Relaxed crystal structures

Ti3Au2C2 (R-3m), relaxed in r2SCAN+rVV10:
{"group": "R-3m", "cell": {"a": 3.085, "c": 33.885}, "sites": [["Ti", "3a", 0, 0, 0], ["C", "6c", 0, 0, 0.2952], ["Ti", "6c", 0, 0, 0.4029], ["Au", "6c", 0, 0, 0.1326]]}

NiTi2S4 (C2/m), relaxed in r2SCAN+rVV10:
{"group": "I2/m", "cell": {"a": 5.868, "b": 3.395, "c": 11.256, "beta": 90.18}, "sites": [["Ni", "2a", 0, 0, 0], ["Ti", "4i", 0.9932, 0, 0.2572], ["S", "4i", 0.3372, 0, 0.3764], ["S", "4i", 0.3284, 0, 0.8811]]}

AgTi2TaS6 (R-3), relaxed in r2SCAN+rVV10:
{"group": "R-3", "cell": {"a": 5.915, "c": 19.074}, "sites": [["Ta", "3a", 0, 0, 0], ["Ti", "6c", 0, 0, 0.334], ["Ag", "3b", 0, 0, 0.5], ["S", "18f", 0.3365, 0.0083, 0.0765]]}

Ti2Ta2Hg2C3 (P-3m1), relaxed in r2SCAN+rVV10:
{"group": "P-3m1", "cell": {"a": 3.138, "c": 14.424}, "sites": [["C", "1a", 0, 0, 0], ["Ta", "2d", "1/3", "2/3", 0.0907], ["C", "2d", "2/3", "1/3", 0.1809], ["Ti", "2c", 0, 0, 0.2558], ["Hg", "2d", "1/3", "2/3", 0.4138]]}

HgHf2TiS6 (R-3), relaxed in r2SCAN+rVV10:
{"group": "R-3", "cell": {"a": 6.169, "c": 25.48}, "sites": [["Ti", "3a", 0, 0, 0], ["Hf", "6c", 0, 0, 0.3325], ["Hg", "3b", 0, 0, 0.5], ["S", "18f", 0.3222, -0.0007, 0.0561]]}

AgTi2NbS6 (R-3), relaxed in r2SCAN+rVV10:
{"group": "R-3", "cell": {"a": 5.916, "c": 19.083}, "sites": [["Nb", "3a", 0, 0, 0], ["Ti", "6c", 0, 0, 0.3339], ["Ag", "3b", 0, 0, 0.5], ["S", "18f", 0.3389, 0.0079, 0.0766]]}

AgScTiS4 (Imma), relaxed in r2SCAN+rVV10:
{"group": "Imma", "cell": {"a": 7.243, "b": 7.528, "c": 10.471}, "sites": [["Sc", "4a", 0, 0, 0], ["Ti", "4d", 0.25, 0.25, 0.75], ["Ag", "4e", 0, 0.25, 0.3688], ["S", "8h", 0, 0.9709, 0.2461], ["S", "8i", 0.2376, 0.25, 0.9813]]}

CuTi2TaS6 (R-3), relaxed in r2SCAN+rVV10:
{"group": "R-3", "cell": {"a": 5.873, "c": 17.554}, "sites": [["Ta", "3a", 0, 0, 0], ["Ti", "6c", 0, 0, 0.332], ["Cu", "3b", 0, 0, 0.5], ["S", "18f", 0.3349, 0.002, 0.0838]]}

AgTi2TaS6 (R-3), relaxed in r2SCAN:
{"group": "R-3", "cell": {"a": 5.936, "c": 19.393}, "sites": [["Ta", "3a", 0, 0, 0], ["Ti", "6c", 0, 0, 0.3336], ["Ag", "3b", 0, 0, 0.5], ["S", "18f", 0.3357, 0.006, 0.0751]]}

AgTi2TaS6 (P3m1), relaxed in r2SCAN+rVV10:
{"group": "P3m1", "cell": {"a": 3.379, "c": 19.23}, "sites": [["Ta", "1b", "1/3", "2/3", 0], ["S", "1a", 0, 0, 0.0801], ["Ag", "1a", 0, 0, 0.2031], ["S", "1a", 0, 0, 0.3262], ["Ti", "1b", "1/3", "2/3", 0.403], ["S", "1c", "2/3", "1/3", 0.4749], ["S", "1a", 0, 0, 0.6256], ["Ti", "1b", "1/3", "2/3", 0.6994], ["S", "1c", "2/3", "1/3", 0.773], ["S", "1a", 0, 0, 0.9224]]}

AgTi2TaS6 (P-31m), relaxed in r2SCAN+rVV10:
{"group": "P-31m", "cell": {"a": 5.905, "c": 6.413}, "sites": [["Ta", "1a", 0, 0, 0], ["Ti", "2c", "1/3", "2/3", 0], ["Ag", "1b", 0, 0, 0.5], ["S", "6k", 0.3403, 0, 0.2274]]}
